Relaxed structures from a DFT study of the reaction Si-H* + SiMe3(NEt2) → Si-SiMe3* + HNEt2 (ligand exchange on a hydrogen-ended surface) on Si(100)-(2×1), with one H on each dimer atom

They can include metastable forms and reference structures, such as a clean host or a free molecule. Learned potentials proposed many of the starting structures, and made any amorphous part.

A slab (C7H43NSi57), relaxed in r2SCAN+rVV10 with the first 32 atoms held:
108
Lattice="10.8715 0 0 0 10.8715 0 0 0 27.5" pbc="T T F"
H 0.806 0.806 6.005
H 6.239 0.804 6
H 1.912 1.912 6.005
H 7.35 1.914 6
H 3.524 3.524 6.005
H 8.957 3.522 6
H 4.63 4.63 6.005
H 10.068 4.632 6
H 0.804 6.239 6
H 6.242 6.242 6.005
H 7.348 7.348 6.005
H 1.914 7.35 6
H 3.522 8.957 6
H 8.959 8.959 6.005
H 4.632 10.068 6
H 10.066 10.066 6.005
Si 0 0 6.928
Si 5.436 0 6.928
Si 2.718 2.718 6.928
Si 8.154 2.718 6.928
Si 0 5.436 6.928
Si 5.436 5.436 6.928
Si 2.718 8.154 6.928
Si 8.154 8.154 6.928
Si 4.077 1.359 8.287
Si 9.513 1.359 8.287
Si 1.359 4.077 8.287
Si 6.795 4.077 8.287
Si 4.077 6.795 8.287
Si 9.513 6.795 8.287
Si 1.359 9.513 8.287
Si 6.795 9.513 8.287
Si 8.13 0.024 9.645
Si 5.46 2.694 9.643
Si 10.848 2.741 9.643
Si 8.177 5.41 9.642
Si 2.695 5.458 9.644
Si 0.022 8.132 9.643
Si 5.413 8.177 9.642
Si 2.741 10.849 9.642
Si 1.358 1.359 10.915
Si 4.079 4.076 10.918
Si 6.794 6.792 10.913
Si 9.512 9.515 10.92
Si 6.795 1.361 11.088
Si 9.51 4.073 11.084
Si 1.357 6.796 11.083
Si 4.079 9.515 11.081
Si -0.001 0.006 12.235
Si 2.719 2.715 12.23
Si 5.439 5.434 12.234
Si 8.151 8.15 12.228
Si 5.435 0.001 12.486
Si 8.153 2.719 12.494
Si 10.868 5.434 12.479
Si 2.719 8.157 12.479
Si 9.588 1.281 13.736
Si 3.998 1.435 13.729
Si 1.434 4 13.715
Si 6.719 4.158 13.737
Si 4.153 6.721 13.717
Si 9.433 6.867 13.72
Si 6.872 9.433 13.719
Si 1.287 9.593 13.719
Si 0.512 2.216 14.945
Si 4.917 3.234 14.941
Si 3.217 4.936 14.934
Si 5.936 7.651 14.941
Si 10.373 8.654 14.928
Si 8.664 10.348 14.939
Si 2.21 0.507 14.951
Si 7.645 5.953 14.954
H 2.584 0.126 16.347
H 0.151 2.619 16.337
H 5.27 2.868 16.341
H 2.838 5.313 16.328
H 8.029 5.588 16.35
H 5.535 8.032 16.328
H 10.772 8.264 16.314
H 8.273 10.683 16.336
H 8.134 2.342 16.726
H 5.905 0.189 17.041
H 9.988 0.896 17.61
C 7.959 2.628 17.767
H 7.21 3.424 17.766
H 7.318 8.603 17.9
H 9.054 8.288 17.955
C 5.785 0.456 18.094
H 10.38 10.132 18.081
H 4.947 1.154 18.169
H 8.886 3.054 18.158
C 9.967 0.206 18.459
C 8.162 8.425 18.569
H 5.497 10.419 18.632
Si 7.352 1.199 18.811
N 8.59 10.865 18.867
H 7.984 7.492 19.11
H 1.028 0.848 19.211
C 8.331 9.596 19.534
C 10.869 0.749 19.563
H 10.524 1.732 19.891
H 7.423 9.691 20.139
H 9.137 9.375 20.246
H 0.001 0.089 20.433
C 6.93 1.843 20.521
H 6.117 2.573 20.478
H 7.792 2.327 20.985
H 6.608 1.038 21.187

A slab (C7H43NSi57), relaxed in r2SCAN+rVV10 with the first 32 atoms held:
108
Lattice="10.8715 0 0 0 10.8715 0 0 0 27.5" pbc="T T F"
H 0.806 0.806 6.005
H 6.239 0.804 6
H 1.912 1.912 6.005
H 7.35 1.914 6
H 3.524 3.524 6.005
H 8.957 3.522 6
H 4.63 4.63 6.005
H 10.068 4.632 6
H 0.804 6.239 6
H 6.242 6.242 6.005
H 7.348 7.348 6.005
H 1.914 7.35 6
H 3.522 8.957 6
H 8.959 8.959 6.005
H 4.632 10.068 6
H 10.066 10.066 6.005
Si 0 0 6.928
Si 5.436 0 6.928
Si 2.718 2.718 6.928
Si 8.154 2.718 6.928
Si 0 5.436 6.928
Si 5.436 5.436 6.928
Si 2.718 8.154 6.928
Si 8.154 8.154 6.928
Si 4.077 1.359 8.287
Si 9.513 1.359 8.287
Si 1.359 4.077 8.287
Si 6.795 4.077 8.287
Si 4.077 6.795 8.287
Si 9.513 6.795 8.287
Si 1.359 9.513 8.287
Si 6.795 9.513 8.287
Si 8.13 0.023 9.644
Si 5.46 2.694 9.644
Si 10.848 2.742 9.642
Si 8.177 5.411 9.642
Si 2.695 5.458 9.644
Si 0.023 8.131 9.644
Si 5.413 8.177 9.642
Si 2.741 10.849 9.643
Si 1.359 1.36 10.915
Si 4.078 4.077 10.919
Si 6.794 6.793 10.914
Si 9.511 9.513 10.919
Si 6.795 1.359 11.087
Si 9.51 4.074 11.083
Si 1.359 6.795 11.083
Si 4.079 9.515 11.082
Si 10.87 0.007 12.231
Si 2.72 2.715 12.233
Si 5.437 5.437 12.234
Si 8.152 8.149 12.231
Si 5.436 -0.001 12.489
Si 8.153 2.717 12.49
Si 10.869 5.434 12.48
Si 2.721 8.157 12.48
Si 9.587 1.282 13.732
Si 4 1.434 13.733
Si 1.432 4 13.718
Si 6.718 4.155 13.729
Si 4.155 6.724 13.724
Si 9.436 6.867 13.723
Si 6.874 9.431 13.723
Si 1.285 9.594 13.713
Si 2.205 0.506 14.945
Si 0.509 2.214 14.944
Si 4.917 3.237 14.939
Si 3.216 4.937 14.935
Si 5.946 7.646 14.95
Si 10.375 8.657 14.929
Si 8.664 10.354 14.94
Si 7.649 5.941 14.951
H 2.567 0.125 16.342
H 0.15 2.603 16.34
H 5.276 2.885 16.343
H 2.839 5.311 16.332
H 8.028 5.56 16.344
H 5.567 8.023 16.345
H 10.782 8.274 16.312
H 8.273 10.713 16.334
H 5.812 10.804 16.89
H 7.272 2.194 17.285
H 8.311 8.268 17.473
H 10.485 10.75 17.505
H 9.002 2.029 17.573
C 5.39 0.1 17.884
H 4.4 10.51 17.921
H 5.256 1.175 18.019
C 8.055 2.311 18.036
H 8.112 3.367 18.313
H 9.568 7.57 18.494
C 8.655 8.17 18.506
C 10.546 10.611 18.587
H 6.325 9.294 18.827
H 0.538 9.972 18.791
N 7.65 0.015 18.956
H 10.751 0.715 19.035
C 6.286 10.377 18.964
H 7.902 7.601 19.056
C 7.778 1.44 19.258
Si 8.99 9.838 19.287
H 6.862 1.781 19.757
H 5.813 10.55 19.946
H 8.583 1.598 19.988
C 9.259 9.586 21.127
H 10.112 8.931 21.32
H 8.382 9.131 21.594
H 9.451 10.532 21.639

A slab (C7H43NSi57), relaxed in r2SCAN+rVV10 with the first 32 atoms held:
108
Lattice="10.8715 0 0 0 10.8715 0 0 0 27.5" pbc="T T F"
H 0.806 0.806 6.005
H 6.239 0.804 6
H 1.912 1.912 6.005
H 7.35 1.914 6
H 3.524 3.524 6.005
H 8.957 3.522 6
H 4.63 4.63 6.005
H 10.068 4.632 6
H 0.804 6.239 6
H 6.242 6.242 6.005
H 7.348 7.348 6.005
H 1.914 7.35 6
H 3.522 8.957 6
H 8.959 8.959 6.005
H 4.632 10.068 6
H 10.066 10.066 6.005
Si 0 0 6.928
Si 5.436 0 6.928
Si 2.718 2.718 6.928
Si 8.154 2.718 6.928
Si 0 5.436 6.928
Si 5.436 5.436 6.928
Si 2.718 8.154 6.928
Si 8.154 8.154 6.928
Si 4.077 1.359 8.287
Si 9.513 1.359 8.287
Si 1.359 4.077 8.287
Si 6.795 4.077 8.287
Si 4.077 6.795 8.287
Si 9.513 6.795 8.287
Si 1.359 9.513 8.287
Si 6.795 9.513 8.287
Si 8.128 0.024 9.643
Si 5.46 2.694 9.644
Si 10.849 2.742 9.643
Si 8.177 5.412 9.643
Si 2.695 5.457 9.643
Si 0.022 8.132 9.643
Si 5.413 8.177 9.643
Si 2.741 10.849 9.643
Si 1.36 1.36 10.917
Si 4.079 4.076 10.918
Si 6.795 6.794 10.916
Si 9.508 9.513 10.916
Si 6.795 1.36 11.087
Si 9.51 4.075 11.085
Si 1.358 6.793 11.081
Si 4.08 9.516 11.083
Si 10.864 0.006 12.227
Si 2.724 2.714 12.234
Si 5.437 5.437 12.233
Si 8.152 8.151 12.234
Si 5.438 0.001 12.491
Si 8.152 2.718 12.491
Si 10.869 5.435 12.482
Si 2.719 8.154 12.476
Si 9.586 1.281 13.734
Si 4.005 1.435 13.737
Si 1.436 4 13.716
Si 6.718 4.157 13.731
Si 4.152 6.722 13.721
Si 9.435 6.868 13.726
Si 6.874 9.435 13.729
Si 1.277 9.587 13.704
Si 2.201 0.498 14.928
Si 0.513 2.213 14.938
Si 4.921 3.24 14.947
Si 3.217 4.937 14.938
Si 5.94 7.647 14.945
Si 10.373 8.656 14.936
Si 8.666 10.355 14.949
Si 7.646 5.946 14.953
H 2.55 0.089 16.319
H 0.167 2.604 16.335
H 2.837 5.312 16.333
H 8.021 5.57 16.348
H 5.549 8.022 16.338
H 10.778 8.273 16.32
H 8.289 10.718 16.342
H 5.292 2.896 16.351
H 7.905 2.3 16.92
H 6.091 0.852 17.07
H 9.319 1.697 17.789
H 7.63 8.475 17.817
H 5.782 10.179 17.819
H 3.778 0.777 17.947
C 8.442 2.342 17.872
C 5.906 0.373 18.043
H 8.783 3.371 18.015
H 9.256 9.092 18.106
C 4.61 0.912 18.641
C 8.349 8.736 18.599
N 7.061 0.536 18.913
H 4.684 1.979 18.86
C 7.561 1.896 19.035
H 6.72 2.593 19.137
H 8.596 7.815 19.134
H 4.374 0.392 19.571
Si 7.666 10.034 19.77
H 8.132 1.981 19.962
H 5.473 8.9 20.103
H 9.844 0.212 20.376
C 6.292 9.22 20.752
C 9.031 10.593 20.916
H 6.656 8.331 21.274
H 9.456 9.724 21.426
H 5.877 9.902 21.498
H 8.673 0.409 21.685

A slab (C7H43NSi57), relaxed in r2SCAN+rVV10 with the first 32 atoms held:
108
Lattice="10.8715 0 0 0 10.8715 0 0 0 27.5" pbc="T T F"
H 0.806 0.806 6.006
H 6.239 0.804 6
H 1.912 1.912 6.006
H 7.35 1.914 6
H 3.524 3.524 6.006
H 8.957 3.522 6
H 4.63 4.63 6.006
H 10.068 4.632 6
H 0.804 6.239 6
H 6.242 6.242 6.006
H 7.348 7.348 6.006
H 1.914 7.35 6
H 3.522 8.957 6
H 8.959 8.959 6.006
H 4.632 10.068 6
H 10.066 10.066 6.006
Si 0 0 6.928
Si 5.436 0 6.928
Si 2.718 2.718 6.928
Si 8.154 2.718 6.928
Si 0 5.436 6.928
Si 5.436 5.436 6.928
Si 2.718 8.154 6.928
Si 8.154 8.154 6.928
Si 4.077 1.359 8.287
Si 9.513 1.359 8.287
Si 1.359 4.077 8.287
Si 6.795 4.077 8.287
Si 4.077 6.795 8.287
Si 9.513 6.795 8.287
Si 1.359 9.513 8.287
Si 6.795 9.513 8.287
Si 8.13 0.025 9.645
Si 5.461 2.694 9.643
Si 10.848 2.741 9.644
Si 8.177 5.412 9.643
Si 2.695 5.459 9.644
Si 0.021 8.133 9.644
Si 5.413 8.177 9.644
Si 2.742 10.849 9.642
Si 1.36 1.359 10.915
Si 4.079 4.075 10.916
Si 6.795 6.793 10.916
Si 9.511 9.514 10.92
Si 6.796 1.362 11.088
Si 9.509 4.075 11.085
Si 1.356 6.795 11.082
Si 4.079 9.516 11.083
Si 0 0.004 12.232
Si 2.721 2.716 12.231
Si 5.439 5.431 12.232
Si 8.151 8.153 12.232
Si 5.437 0.003 12.487
Si 8.153 2.719 12.494
Si 10.867 5.436 12.481
Si 2.717 8.157 12.476
Si 9.591 1.281 13.731
Si 4 1.437 13.73
Si 1.433 4 13.714
Si 6.719 4.157 13.739
Si 4.149 6.719 13.71
Si 9.433 6.87 13.724
Si 6.872 9.438 13.725
Si 1.285 9.59 13.719
Si 2.21 0.505 14.944
Si 0.514 2.213 14.942
Si 4.914 3.238 14.944
Si 3.214 4.939 14.933
Si 5.93 7.65 14.933
Si 10.371 8.657 14.936
Si 8.668 10.353 14.94
Si 7.641 5.956 14.952
H 2.581 0.119 16.339
H 0.159 2.609 16.334
H 5.262 2.879 16.349
H 2.836 5.319 16.327
H 5.521 8.02 16.321
H 10.757 8.279 16.329
H 8.308 10.7 16.344
H 8.015 5.6 16.352
H 8.29 2.381 16.596
H 6.337 0.946 17.075
H 5.87 10.202 17.544
C 8.25 2.751 17.624
H 10.442 0.262 17.677
H 9 3.54 17.719
H 7.271 3.213 17.776
H 7.334 8.426 17.784
C 6.166 0.309 17.948
H 4.101 0.933 18.19
H 9.002 8.795 18.228
C 8.003 8.609 18.627
N 7.412 0.159 18.682
C 10.303 0.691 18.673
C 5.023 0.889 18.775
H 0.2 1.455 18.818
Si 8.585 1.412 18.886
H 5.265 1.901 19.107
H 8.035 7.699 19.231
H 10.492 10.77 19.402
C 7.528 9.801 19.454
H 4.831 0.282 19.662
H 6.564 9.564 19.924
H 8.226 9.961 20.283
C 8.509 2.179 20.596
H 9.29 2.933 20.726
H 7.545 2.662 20.767
H 8.646 1.43 21.38

A slab (C3H32Si57), relaxed in r2SCAN+rVV10 with the first 32 atoms held:
92
Lattice="10.8715 0 0 0 10.8715 0 0 0 27.5" pbc="T T F"
H 0.806 0.806 6.005
H 6.239 0.804 6
H 1.912 1.912 6.005
H 7.35 1.914 6
H 3.524 3.524 6.005
H 8.957 3.522 6
H 4.63 4.63 6.005
H 10.068 4.632 6
H 0.804 6.239 6
H 6.242 6.242 6.005
H 7.348 7.348 6.005
H 1.914 7.35 6
H 3.522 8.957 6
H 8.959 8.959 6.005
H 4.632 10.068 6
H 10.066 10.066 6.005
Si 0 0 6.928
Si 5.436 0 6.928
Si 2.718 2.718 6.928
Si 8.154 2.718 6.928
Si 0 5.436 6.928
Si 5.436 5.436 6.928
Si 2.718 8.154 6.928
Si 8.154 8.154 6.928
Si 4.077 1.359 8.287
Si 9.513 1.359 8.287
Si 1.359 4.077 8.287
Si 6.795 4.077 8.287
Si 4.077 6.795 8.287
Si 9.513 6.795 8.287
Si 1.359 9.513 8.287
Si 6.795 9.513 8.287
Si 8.131 0.022 9.643
Si 5.463 2.69 9.641
Si 10.848 2.742 9.645
Si 8.177 5.413 9.643
Si 2.694 5.459 9.642
Si 0.021 8.133 9.643
Si 5.412 8.177 9.645
Si 2.741 10.849 9.643
Si 1.358 1.357 10.917
Si 4.08 4.073 10.908
Si 6.797 6.796 10.918
Si 9.511 9.514 10.921
Si 6.797 1.356 11.086
Si 9.51 4.078 11.087
Si 1.357 6.796 11.08
Si 4.076 9.515 11.087
Si 10.868 0.003 12.237
Si 2.723 2.717 12.224
Si 5.436 5.43 12.223
Si 8.15 8.158 12.239
Si 8.157 2.712 12.49
Si 10.868 5.444 12.483
Si 2.71 8.157 12.482
Si 5.442 10.868 12.49
Si 9.582 1.27 13.737
Si 4.004 1.436 13.721
Si 1.437 4.003 13.706
Si 6.717 4.15 13.721
Si 4.15 6.716 13.705
Si 9.437 6.882 13.731
Si 6.883 9.444 13.739
Si 1.271 9.588 13.731
Si 2.215 0.506 14.935
Si 0.521 2.212 14.923
Si 4.916 3.237 14.937
Si 3.217 4.937 14.929
Si 7.647 5.939 14.935
Si 5.941 7.632 14.923
Si 10.342 8.683 14.96
Si 8.631 10.395 15.017
H 2.588 0.138 16.335
H 0.207 2.612 16.325
H 5.276 2.877 16.34
H 2.838 5.316 16.323
H 8.015 5.565 16.335
H 5.538 7.944 16.325
H 10.746 8.28 16.341
H 5.507 0.319 16.535
H 7.848 2.652 16.48
Si 7.924 0.248 17.166
C 8.217 2.092 17.343
C 6.089 10.797 17.373
H 9.274 2.327 17.465
H 5.868 9.733 17.462
H 7.683 2.459 18.225
H 5.734 0.423 18.281
H 8.712 9.117 18.416
H 9.962 10.36 18.376
C 8.888 10.193 18.479
H 8.589 10.525 19.478

A slab (C3H32Si57), relaxed in r2SCAN+rVV10 with the first 32 atoms held:
92
Lattice="10.8715 0 0 0 10.8715 0 0 0 27.5" pbc="T T F"
H 0.806 0.806 6.005
H 6.239 0.804 6
H 1.912 1.912 6.005
H 7.35 1.914 6
H 3.524 3.524 6.005
H 8.957 3.522 6
H 4.63 4.63 6.005
H 10.068 4.632 6
H 0.804 6.239 6
H 6.242 6.242 6.005
H 7.348 7.348 6.005
H 1.914 7.35 6
H 3.522 8.957 6
H 8.959 8.959 6.005
H 4.632 10.068 6
H 10.066 10.066 6.005
Si 0 0 6.928
Si 5.436 0 6.928
Si 2.718 2.718 6.928
Si 8.154 2.718 6.928
Si 0 5.436 6.928
Si 5.436 5.436 6.928
Si 2.718 8.154 6.928
Si 8.154 8.154 6.928
Si 4.077 1.359 8.287
Si 9.513 1.359 8.287
Si 1.359 4.077 8.287
Si 6.795 4.077 8.287
Si 4.077 6.795 8.287
Si 9.513 6.795 8.287
Si 1.359 9.513 8.287
Si 6.795 9.513 8.287
Si 8.131 0.023 9.644
Si 5.463 2.691 9.641
Si 10.846 2.742 9.644
Si 8.176 5.414 9.644
Si 2.694 5.459 9.642
Si 0.02 8.132 9.643
Si 5.412 8.176 9.645
Si 2.743 10.848 9.642
Si 1.358 1.357 10.913
Si 4.08 4.075 10.909
Si 6.797 6.798 10.921
Si 9.511 9.513 10.921
Si 6.798 1.358 11.086
Si 9.508 4.077 11.087
Si 1.356 6.795 11.08
Si 4.078 9.515 11.086
Si 0.001 0.002 12.232
Si 2.72 2.718 12.221
Si 5.436 5.43 12.227
Si 8.149 8.162 12.243
Si 8.156 2.713 12.494
Si 10.864 5.442 12.482
Si 2.712 8.156 12.479
Si 5.444 10.869 12.489
Si 9.588 1.268 13.731
Si 4.001 1.436 13.714
Si 1.435 4.003 13.706
Si 6.713 4.15 13.729
Si 4.15 6.718 13.706
Si 9.433 6.88 13.732
Si 6.884 9.45 13.748
Si 1.274 9.585 13.725
Si 2.218 0.501 14.93
Si 0.525 2.207 14.923
Si 4.904 3.234 14.936
Si 3.212 4.939 14.928
Si 7.642 5.943 14.943
Si 5.935 7.641 14.93
Si 10.348 8.677 14.955
Si 8.645 10.394 15.016
H 2.593 0.135 16.33
H 0.212 2.595 16.329
H 7.66 2.606 16.26
H 5.242 2.861 16.341
H 2.833 5.316 16.323
H 8.012 5.572 16.342
H 5.524 7.97 16.325
H 10.753 8.278 16.337
H 5.611 0.029 16.889
Si 8.072 0.314 17.177
C 8.11 2.191 17.164
H 9.129 2.571 17.231
C 6.348 10.622 17.646
H 6.295 9.541 17.78
H 7.545 2.58 18.017
H 10.339 10.844 18.138
C 9.325 10.551 18.418
H 9.302 9.463 18.496
H 6.054 0.225 18.587
H 9.118 0.095 19.409

A slab (C3H32Si57), relaxed in r2SCAN+rVV10 with the first 32 atoms held:
92
Lattice="10.8715 0 0 0 10.8715 0 0 0 27.5" pbc="T T F"
H 0.806 0.806 6.005
H 6.239 0.804 6
H 1.912 1.912 6.005
H 7.35 1.914 6
H 3.524 3.524 6.005
H 8.957 3.522 6
H 4.63 4.63 6.005
H 10.068 4.632 6
H 0.804 6.239 6
H 6.242 6.242 6.005
H 7.348 7.348 6.005
H 1.914 7.35 6
H 3.522 8.957 6
H 8.959 8.959 6.005
H 4.632 10.068 6
H 10.066 10.066 6.005
Si 0 0 6.928
Si 5.436 0 6.928
Si 2.718 2.718 6.928
Si 8.154 2.718 6.928
Si 0 5.436 6.928
Si 5.436 5.436 6.928
Si 2.718 8.154 6.928
Si 8.154 8.154 6.928
Si 4.077 1.359 8.287
Si 9.513 1.359 8.287
Si 1.359 4.077 8.287
Si 6.795 4.077 8.287
Si 4.077 6.795 8.287
Si 9.513 6.795 8.287
Si 1.359 9.513 8.287
Si 6.795 9.513 8.287
Si 8.131 0.023 9.644
Si 5.461 2.692 9.643
Si 10.846 2.742 9.642
Si 8.175 5.415 9.645
Si 2.695 5.459 9.643
Si 0.02 8.131 9.643
Si 5.413 8.176 9.644
Si 2.745 10.847 9.641
Si 1.36 1.358 10.908
Si 4.08 4.076 10.914
Si 6.795 6.798 10.923
Si 9.51 9.512 10.92
Si 6.796 1.358 11.088
Si 9.507 4.074 11.085
Si 1.357 6.795 11.081
Si 4.082 9.514 11.085
Si 0.006 -0.001 12.224
Si 2.715 2.719 12.222
Si 5.439 5.43 12.233
Si 8.146 8.164 12.244
Si 8.156 2.712 12.494
Si 10.863 5.438 12.479
Si 2.717 8.155 12.478
Si 5.443 10.869 12.493
Si 9.592 1.262 13.719
Si 3.995 1.435 13.714
Si 1.429 4.002 13.711
Si 6.716 4.149 13.737
Si 4.153 6.72 13.712
Si 9.43 6.873 13.723
Si 1.28 9.586 13.719
Si 6.883 9.452 13.757
Si 2.211 0.505 14.934
Si 0.511 2.208 14.928
Si 4.901 3.233 14.932
Si 3.21 4.939 14.928
Si 7.642 5.946 14.947
Si 5.935 7.646 14.941
Si 10.356 8.665 14.935
Si 8.662 10.386 15.01
H 2.59 0.133 16.332
H 0.156 2.591 16.327
H 8.399 2.627 16.313
H 5.222 2.856 16.339
H 2.834 5.313 16.325
H 8.022 5.576 16.345
H 5.531 7.991 16.337
H 10.766 8.255 16.312
Si 8.323 0.275 17.229
C 8.094 2.145 17.244
H 7.049 2.404 17.419
H 5.921 10.527 17.421
H 10.766 0.225 17.743
H 8.689 2.587 18.048
C 6.825 10.329 18.001
H 6.944 9.247 18.075
C 9.86 10.705 18.211
H 9.977 9.625 18.313
H 6.667 10.721 19.01
H 9.791 0.265 19.214

A slab (C3H32Si57), relaxed in r2SCAN+rVV10 with the first 32 atoms held:
92
Lattice="10.8715 0 0 0 10.8715 0 0 0 27.5" pbc="T T F"
H 0.806 0.806 6.006
H 6.239 0.804 6
H 1.912 1.912 6.006
H 7.35 1.914 6
H 3.524 3.524 6.006
H 8.957 3.522 6
H 4.63 4.63 6.006
H 10.068 4.632 6
H 0.804 6.239 6
H 6.242 6.242 6.006
H 7.348 7.348 6.006
H 1.914 7.35 6
H 3.522 8.957 6
H 8.959 8.959 6.006
H 4.632 10.068 6
H 10.066 10.066 6.006
Si 0 0 6.928
Si 5.436 0 6.928
Si 2.718 2.718 6.928
Si 8.154 2.718 6.928
Si 0 5.436 6.928
Si 5.436 5.436 6.928
Si 2.718 8.154 6.928
Si 8.154 8.154 6.928
Si 4.077 1.359 8.287
Si 9.513 1.359 8.287
Si 1.359 4.077 8.287
Si 6.795 4.077 8.287
Si 4.077 6.795 8.287
Si 9.513 6.795 8.287
Si 1.359 9.513 8.287
Si 6.795 9.513 8.287
Si 8.131 0.023 9.644
Si 5.463 2.691 9.641
Si 10.848 2.742 9.645
Si 8.177 5.413 9.644
Si 2.694 5.46 9.642
Si 0.021 8.133 9.643
Si 5.412 8.178 9.645
Si 2.741 10.849 9.643
Si 1.358 1.357 10.917
Si 4.08 4.074 10.908
Si 6.797 6.797 10.918
Si 9.512 9.514 10.921
Si 6.797 1.357 11.086
Si 9.51 4.078 11.087
Si 1.357 6.797 11.08
Si 4.076 9.515 11.087
Si 10.868 0.003 12.237
Si 2.723 2.718 12.223
Si 5.436 5.431 12.223
Si 8.151 8.158 12.238
Si 8.157 2.713 12.49
Si 10.867 5.444 12.483
Si 2.71 8.158 12.483
Si 5.442 10.869 12.49
Si 9.582 1.27 13.737
Si 4.004 1.437 13.72
Si 1.437 4.004 13.705
Si 6.717 4.15 13.722
Si 4.15 6.717 13.705
Si 9.437 6.883 13.731
Si 6.884 9.444 13.738
Si 1.271 9.589 13.731
Si 2.215 0.506 14.935
Si 0.521 2.212 14.923
Si 4.915 3.238 14.937
Si 3.216 4.938 14.928
Si 7.647 5.94 14.936
Si 5.941 7.634 14.924
Si 10.342 8.684 14.961
Si 8.631 10.396 15.016
H 2.589 0.139 16.334
H 0.209 2.612 16.326
H 5.272 2.877 16.341
H 2.838 5.316 16.323
H 8.014 5.567 16.335
H 5.539 7.949 16.325
H 10.745 8.281 16.342
H 7.827 2.658 16.438
H 5.5 0.285 16.482
Si 7.908 0.264 17.155
C 8.196 2.11 17.309
C 6.071 10.809 17.347
H 9.253 2.348 17.427
H 5.857 9.749 17.483
H 5.697 0.475 18.224
H 7.662 2.49 18.185
H 8.702 9.15 18.43
H 9.934 10.412 18.405
C 8.861 10.229 18.489
H 8.539 10.563 19.48

A slab (C3H32Si57), relaxed in r2SCAN+rVV10 with the first 32 atoms held:
92
Lattice="10.8715 0 0 0 10.8715 0 0 0 27.5" pbc="T T F"
H 0.806 0.806 6.005
H 6.239 0.804 6
H 1.912 1.912 6.005
H 7.35 1.914 6
H 3.524 3.524 6.005
H 8.957 3.522 6
H 4.63 4.63 6.005
H 10.068 4.632 6
H 0.804 6.239 6
H 6.242 6.242 6.005
H 7.348 7.348 6.005
H 1.914 7.35 6
H 3.522 8.957 6
H 8.959 8.959 6.005
H 4.632 10.068 6
H 10.066 10.066 6.005
Si 0 0 6.928
Si 5.436 0 6.928
Si 2.718 2.718 6.928
Si 8.154 2.718 6.928
Si 0 5.436 6.928
Si 5.436 5.436 6.928
Si 2.718 8.154 6.928
Si 8.154 8.154 6.928
Si 4.077 1.359 8.287
Si 9.513 1.359 8.287
Si 1.359 4.077 8.287
Si 6.795 4.077 8.287
Si 4.077 6.795 8.287
Si 9.513 6.795 8.287
Si 1.359 9.513 8.287
Si 6.795 9.513 8.287
Si 8.131 0.023 9.644
Si 5.462 2.691 9.642
Si 10.846 2.742 9.644
Si 8.176 5.414 9.645
Si 2.694 5.459 9.642
Si 0.02 8.132 9.643
Si 5.413 8.176 9.645
Si 2.743 10.848 9.642
Si 1.359 1.357 10.912
Si 4.08 4.074 10.909
Si 6.797 6.798 10.922
Si 9.511 9.513 10.921
Si 6.798 1.358 11.087
Si 9.508 4.077 11.087
Si 1.356 6.795 11.08
Si 4.079 9.515 11.086
Si 0.001 0.002 12.231
Si 2.719 2.718 12.221
Si 5.437 5.43 12.227
Si 8.149 8.162 12.244
Si 8.156 2.713 12.494
Si 10.864 5.442 12.482
Si 2.712 8.156 12.479
Si 5.444 10.869 12.49
Si 9.589 1.267 13.73
Si 4.001 1.435 13.714
Si 1.434 4.003 13.707
Si 6.714 4.15 13.73
Si 4.15 6.718 13.706
Si 9.433 6.879 13.731
Si 6.884 9.45 13.749
Si 1.275 9.585 13.724
Si 2.217 0.501 14.931
Si 0.523 2.207 14.923
Si 4.905 3.234 14.936
Si 3.212 4.939 14.928
Si 7.641 5.943 14.943
Si 5.934 7.641 14.93
Si 10.35 8.676 14.952
Si 8.649 10.392 15.015
H 2.594 0.134 16.331
H 0.207 2.594 16.329
H 7.647 2.593 16.279
H 5.242 2.859 16.341
H 2.834 5.316 16.323
H 8.012 5.571 16.342
H 5.522 7.97 16.326
H 10.758 8.274 16.332
H 5.639 10.839 16.954
Si 8.1 0.302 17.187
C 8.102 2.179 17.182
H 9.114 2.577 17.253
C 6.4 10.57 17.691
H 6.374 9.487 17.817
H 7.529 2.552 18.036
H 10.393 0.009 18.102
C 9.392 10.558 18.397
H 9.399 9.468 18.46
H 6.117 0.157 18.644
H 9.195 0.083 19.397
